Relaxed structures from a DFT study of As on P's site at the antiphase boundary on (110) in InP (F-43m)

They can include metastable forms and reference structures, such as a clean host or a free molecule. Learned potentials proposed many of the starting structures, and made any amorphous part.

A guest at one site (AsIn96P95), relaxed in r2SCAN:
192
Lattice="0 11.8138 0 -12.5304 0 0 0 0 33.4291" pbc="T T T"
P -8.353 4.761 0.993
P -4.177 4.756 0.991
P 0 4.761 0.993
P -8.353 10.669 0.994
P -4.177 10.673 0.994
P 0 10.669 0.994
In -10.442 3.285 1.059
In -6.266 3.284 1.072
In -2.087 3.284 1.072
In -10.442 9.195 1.072
In -6.263 9.197 1.068
In -2.091 9.197 1.068
In -8.352 0.335 3.072
In -4.177 0.333 3.076
In -0.002 0.335 3.072
In -4.176 6.235 3.067
In -8.348 6.253 3.063
In -0.005 6.253 3.063
P -10.442 1.809 3.152
P -6.264 1.809 3.17
P -2.089 1.809 3.17
P -10.442 7.719 3.167
P -6.257 7.717 3.16
P -2.096 7.717 3.16
P -8.342 4.789 5.141
P -4.176 4.771 5.148
P -0.011 4.789 5.141
P -8.346 10.662 5.139
P -0.008 10.662 5.138
In -10.442 3.349 5.208
P -4.177 10.675 5.154
In -6.265 3.305 5.262
In -2.088 3.305 5.262
In -10.442 9.207 5.268
In -6.258 9.198 5.261
In -2.095 9.198 5.261
In -8.29 0.145 7.33
In -0.063 0.145 7.33
In -4.176 0.187 7.336
As -10.442 1.705 7.323
In -8.355 6.091 7.337
In -4.177 6.089 7.334
In 0.001 6.091 7.337
P -6.251 1.732 7.352
P -2.102 1.732 7.352
P -10.442 7.632 7.355
P -6.264 7.628 7.356
P -2.089 7.628 7.356
P -6.266 2.702 9.347
P -2.088 2.702 9.347
P -10.442 8.61 9.347
P -10.442 2.732 9.417
In -8.351 4.247 9.381
In -4.177 4.238 9.369
In -0.002 4.247 9.38
P -6.257 8.598 9.352
P -2.096 8.598 9.352
In -8.343 10.133 9.379
In -4.176 10.145 9.368
In -0.01 10.133 9.379
In -6.266 1.124 11.433
In -2.088 1.124 11.433
In -10.442 7.034 11.437
In -6.258 7.03 11.443
In -2.095 7.03 11.443
In -10.442 1.127 11.458
P -4.177 11.472 11.548
P -8.349 5.575 11.559
P -4.177 5.558 11.553
P -0.004 5.575 11.558
P -8.354 11.472 11.551
P 0.001 11.472 11.551
P -10.442 2.623 13.547
P -6.267 2.618 13.528
P -2.087 2.618 13.528
P -10.442 8.529 13.531
P -6.262 8.53 13.532
P -2.091 8.53 13.532
In -8.353 4.096 13.629
In -4.177 4.089 13.629
In 0 4.096 13.629
In -8.353 10.002 13.628
In -4.177 10.006 13.629
In -0.001 10.002 13.628
In -10.442 1.144 15.637
In -6.266 1.145 15.626
In -2.087 1.145 15.626
In -10.442 7.052 15.626
In -6.264 7.052 15.627
In -2.089 7.052 15.627
P -8.353 5.578 15.705
P -4.177 5.575 15.703
P -0.001 5.578 15.705
P -8.354 11.483 15.705
P -4.177 11.487 15.705
P 0 11.483 15.705
P -10.442 2.625 17.723
P -6.265 2.624 17.716
P -2.088 2.624 17.716
P -10.442 8.53 17.716
P -6.264 8.531 17.717
P -2.089 8.531 17.717
In -8.353 4.1 17.795
In -4.177 4.099 17.794
In 0 4.1 17.795
In -8.353 10.005 17.794
In -4.177 10.007 17.794
In 0 10.005 17.794
In -10.442 1.141 19.796
In -6.265 1.142 19.792
In -2.088 1.142 19.792
In -10.442 7.049 19.792
In -6.264 7.049 19.792
In -2.089 7.049 19.792
P -8.353 5.576 19.891
P -4.177 5.575 19.889
P 0 5.576 19.891
P -8.353 11.482 19.89
P -4.177 11.483 19.889
P 0 11.482 19.89
P -10.442 2.615 21.869
P -6.265 2.614 21.867
P -2.088 2.614 21.867
P -10.442 8.522 21.868
P -6.265 8.521 21.868
P -2.089 8.521 21.868
In -8.353 4.08 21.983
In -4.177 4.08 21.983
In 0 4.08 21.983
In -8.353 9.987 21.983
In -4.177 9.988 21.983
In 0 9.987 21.983
In -10.442 1.288 24.048
In -6.265 1.289 24.047
In -2.088 1.289 24.047
In -10.442 7.196 24.047
In -6.265 7.196 24.047
In -2.089 7.195 24.047
P -8.353 5.658 24.067
P -4.177 5.658 24.067
P 0 5.658 24.067
P -8.353 11.565 24.067
P -4.177 11.566 24.067
P 0 11.565 24.067
In -10.442 3.143 26.078
In -6.265 3.143 26.079
In -2.088 3.143 26.079
P -8.353 4.681 26.059
P -4.177 4.68 26.059
P 0 4.681 26.059
In -10.442 9.05 26.079
In -6.265 9.05 26.078
In -2.089 9.05 26.078
P -8.353 10.587 26.059
P -4.177 10.588 26.059
P 0 10.587 26.059
In -8.353 0.351 28.143
In -4.177 0.352 28.144
In 0 0.351 28.143
In -8.353 6.259 28.143
In -4.177 6.258 28.143
In 0 6.259 28.143
P -10.442 1.817 28.257
P -6.265 1.817 28.259
P -2.088 1.817 28.259
P -10.442 7.724 28.259
P -6.264 7.724 28.258
P -2.089 7.724 28.258
P -8.353 4.764 30.236
P -4.177 4.763 30.237
P 0 4.764 30.236
P -8.353 10.669 30.236
P -4.177 10.671 30.237
P 0 10.669 30.236
In -10.442 3.291 30.329
In -6.265 3.29 30.334
In -2.088 3.29 30.334
In -10.442 9.195 30.335
In -6.264 9.196 30.334
In -2.089 9.196 30.334
In -8.353 0.332 32.331
In -4.177 0.335 32.332
In 0 0.332 32.331
In -8.353 6.24 32.332
In -4.177 6.239 32.333
In 0 6.24 32.332
P -10.442 1.806 32.402
P -6.266 1.808 32.41
P -2.087 1.808 32.41
P -10.442 7.715 32.412
P -6.264 7.715 32.41
P -2.089 7.715 32.41

A guest at one site (AsIn96P95), relaxed in r2SCAN:
192
Lattice="0 11.8138 0 -12.5304 0 0 0 0 33.4291" pbc="T T T"
P -8.353 4.76 0.996
P -4.177 4.76 0.996
P 0 4.759 0.976
P -8.346 10.667 0.987
P -4.184 10.667 0.987
P 0 10.669 0.994
In -10.44 3.285 1.073
In -6.265 3.284 1.075
In -2.089 3.285 1.074
In -10.437 9.201 1.065
In -6.265 9.185 1.07
In -2.093 9.201 1.065
In 0 6.278 3.021
In -8.347 0.325 3.068
In -4.183 0.325 3.068
In 0 0.332 3.075
In -8.354 6.241 3.072
In -4.175 6.241 3.072
P -10.433 1.796 3.162
P -6.265 1.808 3.172
P -2.096 1.796 3.163
P -10.433 7.73 3.161
P -6.265 7.714 3.171
P -2.097 7.73 3.162
P -8.344 4.773 5.153
P -4.185 4.773 5.153
As 0 4.772 5.151
P -8.351 10.675 5.151
P -4.179 10.675 5.151
P 0 10.675 5.152
In -10.396 3.265 5.27
In -6.265 3.304 5.266
In -2.135 3.264 5.271
In -10.441 9.211 5.267
In -6.265 9.205 5.268
In -2.089 9.211 5.268
In -8.343 0.176 7.339
In -4.187 0.176 7.339
In 0.001 0.181 7.335
In -8.356 6.095 7.336
In -4.174 6.094 7.337
P -10.433 1.707 7.363
P -6.265 1.726 7.353
P -2.096 1.706 7.364
In 0 6.13 7.386
P -10.436 7.646 7.366
P -6.265 7.63 7.358
P -2.094 7.645 7.367
P -10.441 2.7 9.347
P -6.266 2.703 9.346
P -2.09 2.7 9.347
In -8.354 4.24 9.367
In -4.177 4.24 9.368
In 0 4.237 9.378
P -10.436 8.621 9.359
P -6.265 8.602 9.353
P -2.094 8.621 9.359
In -8.344 10.148 9.378
In -4.186 10.148 9.378
In 0 10.15 9.375
In -10.442 1.128 11.437
In -6.265 1.131 11.437
In -2.089 1.128 11.437
In -10.442 7.032 11.436
In -6.265 7.027 11.437
In -2.088 7.032 11.437
P -8.355 5.564 11.549
P -4.175 5.564 11.55
P 0 5.565 11.558
P -8.352 11.478 11.554
P -4.179 11.478 11.554
P 0 11.477 11.553
P -10.443 2.622 13.531
P -6.265 2.625 13.531
P -2.088 2.622 13.531
P -10.442 8.529 13.529
P -6.265 8.527 13.527
P -2.089 8.529 13.53
In -8.355 4.096 13.628
In -4.176 4.096 13.628
In 0 4.096 13.634
In -8.353 10.002 13.627
In -4.178 10.002 13.627
In 0 10.002 13.627
In -10.442 1.144 15.626
In -6.265 1.145 15.625
In -2.089 1.144 15.626
In -10.442 7.054 15.626
In -6.265 7.053 15.625
In -2.089 7.053 15.626
P -8.354 5.579 15.703
P -4.177 5.578 15.703
P 0 5.579 15.708
P -8.353 11.484 15.703
P -4.177 11.484 15.703
P 0 11.484 15.703
P -10.442 2.624 17.715
P -6.265 2.624 17.715
P -2.089 2.624 17.715
P -10.442 8.532 17.716
P -6.265 8.531 17.715
P -2.089 8.532 17.716
In -8.354 4.099 17.792
In -4.177 4.099 17.793
In 0 4.099 17.795
In -8.353 10.006 17.793
In -4.177 10.006 17.793
In 0 10.006 17.794
In -10.442 1.142 19.791
In -6.265 1.143 19.791
In -2.089 1.142 19.791
In -10.442 7.049 19.791
In -6.265 7.049 19.791
In -2.089 7.049 19.791
P -8.354 5.575 19.888
P -4.177 5.575 19.888
P 0 5.576 19.889
P -8.353 11.483 19.889
P -4.177 11.483 19.889
P 0 11.483 19.889
P -10.442 2.614 21.866
P -6.265 2.615 21.866
P -2.089 2.614 21.866
P -10.442 8.522 21.866
P -6.265 8.521 21.866
P -2.089 8.522 21.866
In -8.354 4.08 21.982
In -4.177 4.08 21.982
In 0 4.08 21.982
In -8.353 9.987 21.982
In -4.177 9.987 21.982
In 0 9.987 21.982
In -10.442 1.289 24.046
In -6.265 1.289 24.046
In -2.088 1.289 24.047
In -10.442 7.196 24.046
In -6.265 7.195 24.046
In -2.088 7.196 24.046
P -8.354 5.658 24.066
P -4.177 5.658 24.067
P 0 5.658 24.065
P -8.353 11.565 24.066
P -4.177 11.565 24.066
P 0 11.565 24.066
In -10.442 3.143 26.078
In -6.265 3.143 26.078
In -2.088 3.143 26.078
P -8.354 4.681 26.058
P -4.177 4.681 26.058
P 0 4.68 26.056
In -6.265 9.05 26.078
In -10.442 9.05 26.077
In -2.088 9.05 26.077
P -8.353 10.587 26.057
P -4.177 10.587 26.057
P 0 10.587 26.058
In -8.353 0.351 28.142
In -4.177 0.351 28.142
In 0 0.351 28.143
In -8.354 6.259 28.143
In -4.176 6.259 28.143
In 0 6.26 28.138
P -10.441 1.816 28.257
P -6.265 1.818 28.258
P -2.088 1.816 28.258
P -10.442 7.725 28.257
P -6.265 7.724 28.258
P -2.088 7.725 28.257
P -8.354 4.763 30.236
P -4.175 4.763 30.236
P 0 4.761 30.227
P -8.352 10.67 30.236
P -4.177 10.67 30.236
P 0 10.67 30.237
In -10.442 3.288 30.333
In -6.265 3.292 30.333
In -2.088 3.288 30.333
In -10.441 9.197 30.333
In -6.265 9.195 30.334
In -2.089 9.197 30.333
In -8.351 0.335 32.33
In -4.179 0.335 32.33
In 0 0.334 32.333
In -8.355 6.238 32.333
In -4.175 6.237 32.333
In 0 6.239 32.319
P -10.441 1.808 32.41
P -6.265 1.812 32.409
P -2.089 1.808 32.41
P -10.442 7.714 32.408
P -6.265 7.709 32.408
P -2.088 7.715 32.409

A guest at one site (AsIn96P95), relaxed in r2SCAN:
192
Lattice="0 11.8138 0 -12.5304 0 0 0 0 33.4291" pbc="T T T"
In -10.442 3.318 1.031
P -8.345 4.774 0.989
P -4.177 4.758 0.996
P -0.009 4.774 0.989
P -8.345 10.652 0.986
P -4.177 10.666 0.997
P -0.008 10.652 0.986
In -6.266 3.284 1.074
In -2.087 3.284 1.074
In -10.442 9.188 1.073
In -6.258 9.181 1.068
In -2.096 9.181 1.068
In -8.306 0.296 3.073
In -4.177 0.334 3.076
In -0.047 0.295 3.073
In -8.353 6.244 3.075
In -4.177 6.238 3.075
In -0.001 6.243 3.075
As -10.442 1.808 3.181
P -6.255 1.812 3.173
P -2.098 1.811 3.173
P -10.442 7.716 3.172
P -6.262 7.715 3.173
P -2.091 7.715 3.172
P -8.344 4.786 5.162
P -4.176 4.77 5.155
P -0.01 4.785 5.162
P -8.346 10.664 5.163
P -4.177 10.675 5.154
P -0.009 10.663 5.164
In -10.442 3.344 5.323
In -6.265 3.304 5.271
In -2.088 3.303 5.272
In -10.442 9.207 5.269
In -6.259 9.201 5.275
In -2.095 9.2 5.275
In -8.353 0.191 7.335
In -4.178 0.187 7.334
In 0 0.191 7.336
In -8.349 6.103 7.345
In -4.177 6.089 7.341
In -0.005 6.102 7.344
P -10.442 1.732 7.372
P -6.265 1.727 7.356
P -2.089 1.725 7.357
P -10.442 7.633 7.359
P -6.26 7.633 7.365
P -2.095 7.632 7.366
P -6.267 2.703 9.348
P -2.087 2.702 9.349
P -10.442 8.613 9.349
P -10.442 2.703 9.365
In -8.355 4.242 9.372
In -4.177 4.237 9.371
In 0.001 4.242 9.371
P -6.263 8.616 9.353
P -2.09 8.615 9.353
In -8.355 10.151 9.369
In -4.177 10.153 9.372
In 0.001 10.151 9.369
In -10.442 1.125 11.444
In -6.266 1.127 11.435
In -2.087 1.126 11.436
In -10.442 7.034 11.435
In -6.264 7.035 11.436
In -2.089 7.035 11.436
P -4.177 5.567 11.549
P -8.353 5.569 11.551
P -0.001 5.569 11.551
P -8.354 11.473 11.551
P -4.177 11.477 11.552
P 0 11.473 11.552
P -10.442 2.623 13.533
P -6.265 2.623 13.528
P -2.088 2.622 13.528
P -10.442 8.528 13.529
P -6.264 8.529 13.53
P -2.089 8.528 13.53
In -8.353 4.097 13.627
In -4.176 4.096 13.625
In 0 4.097 13.627
In -8.353 10.002 13.627
In -4.177 10.003 13.627
In 0 10.001 13.627
In -10.442 1.145 15.627
In -6.265 1.146 15.624
In -2.088 1.146 15.624
In -10.442 7.053 15.625
In -6.265 7.053 15.625
In -2.089 7.052 15.625
P -8.353 5.578 15.703
P -4.177 5.577 15.702
P 0 5.578 15.703
P -8.353 11.485 15.702
P -4.177 11.485 15.702
P 0 11.484 15.703
P -10.442 2.625 17.715
P -6.265 2.624 17.714
P -2.088 2.624 17.714
P -10.442 8.531 17.715
P -6.265 8.531 17.715
P -2.088 8.531 17.715
In -8.353 4.099 17.792
In -4.176 4.099 17.792
In 0 4.099 17.792
In -8.353 10.006 17.792
In -4.176 10.007 17.792
In 0 10.006 17.792
In -10.442 1.142 19.79
In -6.265 1.143 19.79
In -2.088 1.142 19.79
In -10.442 7.049 19.79
In -6.265 7.049 19.79
In -2.088 7.049 19.79
P -8.353 5.576 19.888
P -4.176 5.575 19.888
P 0 5.576 19.888
P -8.353 11.482 19.888
P -4.176 11.483 19.888
P 0 11.482 19.888
P -10.442 2.614 21.865
P -6.265 2.614 21.866
P -2.088 2.614 21.866
P -10.442 8.521 21.866
P -6.265 8.522 21.865
P -2.088 8.521 21.865
In -8.353 4.08 21.981
In -4.176 4.08 21.981
In 0 4.08 21.981
In -8.353 9.987 21.981
In -4.176 9.988 21.981
In 0 9.987 21.981
In -10.442 1.288 24.044
In -6.265 1.289 24.046
In -2.088 1.289 24.046
In -10.442 7.195 24.045
In -6.264 7.195 24.045
In -2.088 7.195 24.045
P -8.353 5.659 24.065
P -4.176 5.658 24.066
P 0 5.658 24.065
P -8.353 11.565 24.066
P -4.176 11.565 24.066
P 0 11.564 24.066
In -10.442 3.144 26.072
In -6.265 3.143 26.077
In -2.088 3.143 26.077
P -8.353 4.681 26.056
P -4.176 4.68 26.057
P 0 4.681 26.056
In -10.442 9.049 26.077
In -6.264 9.049 26.076
In -2.089 9.049 26.076
P -8.353 10.586 26.056
P -4.176 10.588 26.057
P 0 10.586 26.056
In -8.353 0.35 28.141
In 0 0.349 28.141
In -4.177 0.353 28.141
In -8.353 6.258 28.142
In -4.177 6.257 28.143
In 0 6.258 28.142
P -10.442 1.815 28.25
P -6.266 1.817 28.257
P -2.087 1.816 28.257
P -10.442 7.724 28.258
P -6.264 7.724 28.257
P -2.089 7.724 28.257
P -8.353 4.762 30.234
P -4.177 4.757 30.233
P 0 4.762 30.234
P -8.353 10.67 30.236
P -4.177 10.674 30.236
P 0 10.67 30.236
In -10.442 3.288 30.323
In -6.267 3.286 30.334
In -2.087 3.287 30.333
In -10.442 9.197 30.334
In -6.263 9.199 30.331
In -2.09 9.199 30.331
In -8.353 0.332 32.334
In -4.177 0.331 32.336
In -0.001 0.331 32.334
In -8.349 6.246 32.326
In -4.177 6.23 32.329
In -0.005 6.246 32.326
P -10.442 1.807 32.397
P -6.265 1.807 32.412
P -2.088 1.807 32.412
P -10.442 7.714 32.409
P -6.258 7.713 32.403
P -2.096 7.712 32.402

A guest at one site (AsIn96P95), relaxed in r2SCAN:
192
Lattice="0 11.8138 0 -12.5304 0 0 0 0 33.4291" pbc="T T T"
P -8.343 4.763 0.999
P -4.185 4.762 0.999
As 0.001 4.762 0.994
P -8.35 10.666 0.998
P -4.178 10.666 0.998
P 0.001 10.667 0.999
In -10.395 3.247 1.079
In -2.134 3.247 1.079
In -6.264 3.284 1.076
In -10.441 9.193 1.076
In -6.264 9.188 1.076
In -2.088 9.193 1.076
In -8.345 0.324 3.082
In -4.183 0.324 3.083
In 0.001 0.331 3.078
In -8.353 6.241 3.079
In -4.175 6.241 3.079
In 0.001 6.278 3.123
P -10.433 1.794 3.186
P -6.264 1.808 3.174
P -2.096 1.794 3.186
P -10.431 7.73 3.183
P -6.264 7.715 3.175
P -2.098 7.73 3.183
P -8.352 4.77 5.155
P -4.176 4.77 5.155
P 0.001 4.77 5.17
P -8.345 10.677 5.164
P -4.184 10.677 5.164
P 0.001 10.678 5.158
In -10.439 3.304 5.271
In -6.264 3.303 5.269
In -2.089 3.304 5.271
In -10.436 9.219 5.278
In -6.264 9.203 5.275
In -2.093 9.219 5.278
In -8.351 0.192 7.34
In -4.178 0.192 7.34
In 0.001 0.19 7.338
In -8.355 6.094 7.337
In -4.174 6.094 7.337
In 0.001 6.096 7.348
P -10.441 1.727 7.358
P -6.264 1.731 7.359
P -2.088 1.727 7.358
P -10.442 7.634 7.359
P -6.264 7.628 7.359
P -2.087 7.634 7.359
P -6.264 8.61 9.349
P -10.441 2.704 9.35
P -6.264 2.708 9.351
P -2.087 2.704 9.35
In -8.354 4.243 9.37
In -4.174 4.242 9.37
In 0.001 4.241 9.376
P -10.441 8.612 9.35
P -2.088 8.612 9.35
In -8.352 10.149 9.369
In -4.177 10.149 9.369
In 0.001 10.15 9.37
In -10.441 1.126 11.435
In -6.264 1.128 11.434
In -2.088 1.126 11.435
In -10.441 7.034 11.435
In -6.264 7.034 11.435
In -2.087 7.034 11.435
P -4.175 5.568 11.55
P -8.352 11.474 11.55
P -4.177 11.474 11.55
P -8.353 5.569 11.55
P 0.001 5.569 11.554
P 0.001 11.474 11.55
P -10.441 2.622 13.528
P -6.264 2.623 13.528
P -2.088 2.622 13.528
P -10.441 8.529 13.529
P -6.264 8.529 13.528
P -2.088 8.53 13.529
In -8.353 4.096 13.625
In -4.176 4.096 13.625
In 0.001 4.095 13.628
In -8.352 10.003 13.626
In -4.176 10.003 13.626
In 0.001 10.003 13.626
In -10.441 1.145 15.624
In -6.264 1.146 15.624
In -2.088 1.145 15.624
In -10.441 7.053 15.624
In -6.264 7.052 15.623
In -2.088 7.053 15.624
P -8.353 5.578 15.701
P -4.176 5.578 15.701
P 0.001 5.578 15.702
P -8.352 11.485 15.701
P -4.176 11.485 15.701
P 0.001 11.485 15.702
P -10.441 2.624 17.713
P -6.264 2.625 17.713
P -2.088 2.624 17.713
P -10.441 8.531 17.713
P -6.264 8.531 17.713
P -2.088 8.532 17.713
In -8.353 4.099 17.791
In -4.176 4.099 17.791
In 0.001 4.099 17.791
In -8.352 10.006 17.791
In -4.176 10.006 17.791
In 0.001 10.006 17.791
In -10.441 1.142 19.789
In -6.264 1.143 19.789
In -2.088 1.142 19.789
In -10.441 7.049 19.789
In -6.264 7.049 19.789
In -2.088 7.049 19.789
P -8.353 5.576 19.887
P -4.176 5.576 19.887
P 0.001 5.576 19.886
P -8.352 11.483 19.886
P -4.176 11.483 19.887
P 0.001 11.483 19.887
P -10.441 2.614 21.865
P -6.264 2.615 21.865
P -2.088 2.614 21.865
P -10.441 8.522 21.864
P -6.264 8.521 21.865
P -2.088 8.522 21.864
In -8.353 4.081 21.98
In -4.176 4.08 21.98
In 0.001 4.08 21.977
In -8.352 9.987 21.98
In -4.176 9.987 21.98
In 0.001 9.987 21.98
In -10.441 1.288 24.045
In -6.264 1.289 24.045
In -2.087 1.288 24.045
In -10.441 7.197 24.044
In -6.264 7.196 24.045
In -2.087 7.197 24.044
P -8.353 5.659 24.065
P -4.175 5.659 24.065
P 0.001 5.659 24.059
P -8.352 11.565 24.064
P -4.176 11.565 24.064
P 0.001 11.565 24.065
P 0.001 4.68 26.049
In -10.441 3.142 26.076
In -6.264 3.145 26.076
In -2.087 3.142 26.076
P -8.354 4.68 26.056
P -4.175 4.68 26.056
In -10.441 9.05 26.076
In -6.264 9.05 26.077
In -2.088 9.05 26.076
P -8.352 10.588 26.056
P -4.176 10.588 26.056
P 0.001 10.587 26.057
In -8.35 0.354 28.139
In -4.178 0.355 28.139
In 0.001 0.353 28.142
In -8.354 6.256 28.142
In -4.174 6.256 28.142
In 0.001 6.258 28.129
P -10.44 1.818 28.257
P -6.264 1.822 28.257
P -2.088 1.818 28.258
P -10.441 7.724 28.256
P -6.264 7.719 28.255
P -2.087 7.724 28.256
P -8.353 4.762 30.238
P -4.176 4.763 30.238
P 0.001 4.761 30.218
P -8.345 10.669 30.228
P -4.184 10.669 30.228
P 0.001 10.671 30.235
In -10.44 3.288 30.336
In -6.264 3.288 30.337
In -2.089 3.288 30.336
In -10.436 9.204 30.327
In -6.264 9.187 30.331
In -2.093 9.205 30.327
In -8.346 0.322 32.329
In -4.182 0.321 32.329
In 0.001 0.329 32.336
In -8.354 6.238 32.334
In -4.175 6.238 32.334
In 0.001 6.276 32.281
P -10.433 1.794 32.405
P -6.264 1.805 32.413
P -2.096 1.793 32.405
P -10.432 7.728 32.404
P -6.264 7.712 32.412
P -2.096 7.728 32.404
